Relaxed structures from a DFT study of Mo substituting for Co at the Σ11 (113)[1-10] symmetric tilt grain boundary in fluorite CoSi2

They can include metastable forms and reference structures, such as a clean host or a free molecule. Learned potentials proposed many of the starting structures, and made any amorphous part.

A slab (Co59MoSi120), relaxed in r2SCAN with the first 26 atoms held:
180
Lattice="9.3966 6.233 0 -5.638 6.233 0 0 0 36.9" pbc="T T F"
Si 1.898 6.158 16.86
Si 3.777 12.391 16.86
Si -1.894 6.297 16.988
Si 5.623 6.297 16.988
Co -0.006 2.196 17.152
Co 1.874 8.429 17.152
Si -3.769 4.502 17.34
Si 3.748 4.502 17.34
Si -0.004 4.662 17.339
Si 1.875 10.895 17.339
Co -3.834 6.801 18.39
Co 3.683 6.801 18.39
Co 0.057 6.857 18.439
Co 7.574 6.857 18.439
Si -1.757 2.994 18.504
Si 1.75 2.966 18.503
Si 0.123 9.226 18.504
Si 3.63 9.199 18.503
Si -3.775 4.689 19.567
Si 3.742 4.689 19.567
Si 0.009 4.753 19.599
Si 1.889 10.986 19.599
Si -1.894 6.41 19.857
Si 5.624 6.41 19.857
Si 0.006 0.122 19.954
Si 1.886 6.355 19.954
Si 1.924 9.081 6.187
Si -0.003 3.184 6.558
Co 0.03 5.437 6.822
Si -0.017 7.619 7.065
Si 1.706 1.648 7.331
Si 3.646 7.803 7.264
Si 7.68 7.913 7.316
Mo 5.686 3.833 7.389
Si 5.649 6.212 7.777
Si -1.855 6.079 7.929
Si 1.881 6.149 7.927
Si -0.013 0.114 8.045
Co -1.893 8.352 8.244
Co 5.606 8.343 8.268
Co 1.827 8.429 8.454
Si -3.744 4.359 8.709
Si 3.643 4.409 8.687
Co -0.017 2.291 8.793
Si 0.004 4.494 8.805
Si 1.938 10.686 8.795
Si -2.023 2.74 9.63
Si 1.984 2.733 9.643
Si -0.068 8.917 9.638
Si 3.762 8.935 9.582
Co 5.588 5.012 9.849
Co 1.912 5.024 9.949
Co 3.776 11.216 9.867
Co -1.92 5.011 9.95
Si -1.896 7.264 10.342
Si 5.615 7.26 10.343
Si 1.878 7.274 10.406
Si 0.002 0.935 10.527
Si -0.007 5.582 11.146
Si 7.474 5.564 11.112
Si -3.774 5.558 11.171
Si 3.783 5.58 11.172
Co 1.897 1.59 11.627
Co -0.025 7.837 11.595
Co 3.773 7.83 11.598
Co 7.483 7.812 11.608
Si 5.626 3.899 11.931
Si 3.765 10.114 11.939
Si -1.894 3.87 11.985
Si 1.889 3.884 11.977
Si -0.012 2.164 12.816
Si -1.88 8.4 12.832
Si 1.875 8.397 12.791
Si 5.627 8.395 12.825
Co -0.003 4.466 13.124
Co 1.874 10.709 13.103
Co -3.771 4.453 13.172
Co 3.766 4.462 13.168
Si -3.762 6.713 13.63
Si 0 6.718 13.603
Si 3.748 6.724 13.61
Si 7.517 6.717 13.629
Si -1.879 5.026 14.348
Si 1.872 5.029 14.34
Si 5.645 5.025 14.347
Si 3.74 11.258 14.341
Co -0.002 1.044 14.879
Co -1.875 7.263 14.883
Co 1.868 7.281 14.871
Co 5.635 7.262 14.882
Si 3.766 3.317 15.131
Si -0.011 3.355 15.068
Si 5.637 9.548 15.134
Si 1.869 9.593 15.052
Si 1.95 1.595 16.061
Si -0.081 7.85 16.08
Si 3.821 7.828 16.053
Si 7.434 7.85 16.076
Co -1.858 3.929 16.399
Co 1.847 3.879 16.38
Co 5.662 3.929 16.4
Co 3.723 10.111 16.382
Co 1.869 4.016 20.517
Co -1.876 4.078 20.499
Co 5.64 4.078 20.498
Co 3.748 10.249 20.517
Si 1.878 1.738 20.76
Si -0.006 8 20.758
Si 3.758 7.971 20.759
Si 7.512 8 20.757
Si -0.013 3.453 21.745
Si 3.764 3.459 21.744
Si 1.866 9.686 21.745
Si 5.643 9.692 21.744
Co -0.004 1.18 21.95
Co -1.881 7.415 21.931
Co 1.876 7.413 21.95
Co 5.636 7.415 21.93
Si -1.888 5.171 22.52
Si 1.877 5.164 22.509
Si 5.63 5.171 22.52
Si 3.756 11.396 22.51
Si -3.757 6.849 23.203
Si 3.76 6.848 23.203
Si -0.006 6.861 23.22
Si 7.511 6.861 23.22
Co -3.765 4.593 23.724
Co -0.001 4.601 23.704
Co 3.753 4.593 23.724
Co 1.878 10.834 23.704
Si -0.01 2.301 24.013
Si -1.891 8.521 24.03
Si 1.87 8.535 24.013
Si 5.626 8.521 24.03
Si -1.874 4.027 24.89
Si 1.869 4.009 24.886
Si 5.643 4.027 24.89
Si 3.748 10.242 24.886
Co 1.844 1.705 25.224
Co 3.723 7.938 25.224
Co 0.012 7.975 25.238
Co 7.529 7.975 25.238
Si -3.77 5.705 25.711
Si 0.033 5.728 25.675
Si 3.748 5.705 25.711
Si 7.55 5.728 25.675
Si -1.886 7.407 26.418
Si 5.631 7.407 26.418
Si -0.024 1.166 26.504
Si 1.855 7.399 26.504
Co 1.843 5.125 26.945
Co -1.815 5.177 26.905
Co 5.702 5.177 26.905
Co 3.722 11.358 26.945
Si 1.807 2.823 27.176
Si -1.875 2.875 27.232
Si 0.004 9.108 27.232
Si 3.686 9.056 27.176
Si -3.681 4.614 28.015
Si 3.837 4.614 28.015
Si -0.067 4.549 28.165
Si 1.812 10.782 28.165
Co -1.944 8.6 28.337
Co 5.573 8.6 28.337
Co -0.043 2.296 28.575
Co 1.836 8.529 28.575
Si 0.014 0.059 28.932
Si -1.862 6.332 28.939
Si 1.893 6.292 28.932
Si 5.656 6.332 28.938
Co 1.912 3.969 29.23
Co 3.791 10.202 29.23
Si -0.124 8.045 29.567
Si 7.393 8.045 29.567
Si 1.913 1.697 29.657
Si 3.792 7.93 29.657
Co -3.759 5.688 29.97
Co 3.758 5.688 29.97
Si 3.921 3.503 30.416
Si 5.8 9.736 30.417

A slab (Co59MoSi120, net moment 0.7 μB), relaxed in r2SCAN with the first 26 atoms held:
180
Lattice="9.3966 6.233 0 -5.638 6.233 0 0 0 36.9" pbc="T T F"
Si 1.898 6.158 16.86
Si 3.777 12.391 16.86
Si -1.894 6.297 16.988
Si 5.623 6.297 16.988
Co -0.006 2.196 17.152
Co 1.874 8.429 17.152
Si -3.769 4.502 17.34
Si 3.748 4.502 17.34
Si -0.004 4.662 17.339
Si 1.875 10.895 17.339
Co -3.834 6.801 18.39
Co 3.683 6.801 18.39
Co 0.057 6.857 18.439
Co 7.574 6.857 18.439
Si -1.757 2.994 18.504
Si 1.75 2.966 18.503
Si 0.123 9.226 18.504
Si 3.63 9.199 18.503
Si -3.775 4.689 19.567
Si 3.742 4.689 19.567
Si 0.009 4.753 19.599
Si 1.889 10.986 19.599
Si -1.894 6.41 19.857
Si 5.624 6.41 19.857
Si 0.006 0.122 19.954
Si 1.886 6.355 19.954
Si -0.041 3.76 6.529
Mo 7.232 6.148 6.508
Si 1.894 9.799 6.476
Co -0.17 6.099 6.952
Si 1.585 1.98 7.238
Si -1.766 2.233 7.157
Si 0.171 8.326 7.234
Si 3.477 8.143 7.29
Si -0.101 0.35 7.887
Si 5.321 6.029 7.944
Si -2.127 6.01 7.963
Si 1.848 6.557 7.975
Co -1.941 8.256 8.201
Co 5.582 8.273 8.203
Si 1.864 11.191 8.54
Si -3.747 4.36 8.642
Co -0.104 2.651 8.73
Si 3.767 4.341 8.66
Si 0.053 4.865 8.72
Co 1.819 8.997 8.79
Si 1.98 2.781 9.598
Si -0.234 8.903 9.648
Si 3.913 8.978 9.617
Si -2.118 2.661 9.655
Co 1.977 5.124 9.844
Co 3.771 11.291 9.79
Co -1.837 4.884 9.981
Co 5.687 4.889 9.959
Si -1.91 7.189 10.334
Si 5.621 7.183 10.337
Si -0.026 1.069 10.4
Si 1.878 7.348 10.439
Si -3.76 5.562 11.119
Si 7.551 5.568 11.129
Si 0.046 5.576 11.153
Si 3.808 5.569 11.164
Co 1.892 1.607 11.561
Co -0.057 7.793 11.621
Co 3.798 7.842 11.586
Co 7.466 7.784 11.631
Si 1.907 3.917 11.919
Si 3.779 10.149 11.921
Si -1.896 3.837 12.017
Si 5.622 3.842 12.013
Si -0.009 2.144 12.795
Si -1.903 8.4 12.831
Si 1.873 8.382 12.799
Si 5.628 8.403 12.843
Co 0.016 4.445 13.11
Co 1.891 10.686 13.107
Co -3.77 4.476 13.155
Co 3.753 4.464 13.17
Si -3.766 6.729 13.596
Si -0.001 6.7 13.626
Si 3.755 6.725 13.608
Si 7.519 6.701 13.633
Si -1.873 5.025 14.342
Si 1.874 5.026 14.345
Si 5.646 5.025 14.349
Si 3.751 11.261 14.342
Co -0.002 1.045 14.873
Co -1.881 7.263 14.881
Co 1.872 7.278 14.871
Co 5.637 7.266 14.887
Si 3.759 3.318 15.132
Si -0.008 3.351 15.063
Si 1.872 9.587 15.061
Si 5.638 9.558 15.127
Si 1.947 1.595 16.058
Si 3.825 7.829 16.061
Si -0.084 7.851 16.079
Si 7.436 7.852 16.079
Co -1.857 3.932 16.394
Co 1.846 3.878 16.384
Co 5.661 3.929 16.396
Co 3.725 10.112 16.382
Co 1.869 4.015 20.518
Co -1.876 4.079 20.498
Co 5.641 4.078 20.498
Co 3.749 10.249 20.517
Si 1.878 1.737 20.759
Si -0.006 7.999 20.758
Si 3.758 7.97 20.759
Si 7.512 8 20.758
Si -0.013 3.453 21.745
Si 3.764 3.459 21.744
Si 1.867 9.686 21.745
Si 5.644 9.692 21.744
Co -1.882 7.415 21.93
Co 1.876 7.414 21.95
Co 5.636 7.415 21.93
Co -0.004 1.18 21.95
Si -1.888 5.171 22.52
Si 1.876 5.164 22.509
Si 5.629 5.171 22.52
Si 3.756 11.396 22.509
Si -3.758 6.849 23.203
Si 3.76 6.849 23.203
Si -0.007 6.861 23.22
Si 7.51 6.861 23.22
Co -3.765 4.593 23.724
Co -0.002 4.601 23.704
Co 3.752 4.594 23.724
Co 1.877 10.835 23.703
Si -0.01 2.302 24.013
Si -1.892 8.521 24.029
Si 1.869 8.535 24.013
Si 5.626 8.521 24.029
Si -1.875 4.027 24.89
Si 1.869 4.009 24.886
Si 5.643 4.027 24.89
Si 3.748 10.242 24.886
Co 1.843 1.705 25.224
Co 3.723 7.938 25.224
Co 0.011 7.976 25.238
Co 7.528 7.975 25.238
Si -3.77 5.705 25.711
Si 0.032 5.728 25.675
Si 3.747 5.705 25.711
Si 7.55 5.728 25.675
Si -1.886 7.407 26.418
Si 5.631 7.407 26.418
Si -0.025 1.166 26.504
Si 1.855 7.399 26.504
Co 1.842 5.125 26.945
Co -1.815 5.176 26.905
Co 5.702 5.176 26.905
Co 3.722 11.358 26.944
Si 1.806 2.823 27.177
Si -1.876 2.874 27.232
Si 0.003 9.108 27.232
Si 3.686 9.056 27.176
Si -3.681 4.614 28.015
Si 3.836 4.613 28.015
Si -0.068 4.549 28.166
Si 1.812 10.782 28.165
Co -1.945 8.6 28.336
Co 5.572 8.6 28.336
Co -0.044 2.296 28.575
Co 1.836 8.529 28.575
Si 0.014 0.059 28.931
Si -1.862 6.332 28.939
Si 1.894 6.292 28.931
Si 5.655 6.332 28.938
Co 1.911 3.969 29.23
Co 3.791 10.202 29.23
Si -0.125 8.046 29.568
Si 7.392 8.046 29.568
Si 1.912 1.697 29.657
Si 3.792 7.93 29.657
Co -3.76 5.688 29.97
Co 3.758 5.688 29.97
Si 3.92 3.503 30.416
Si 5.799 9.736 30.416
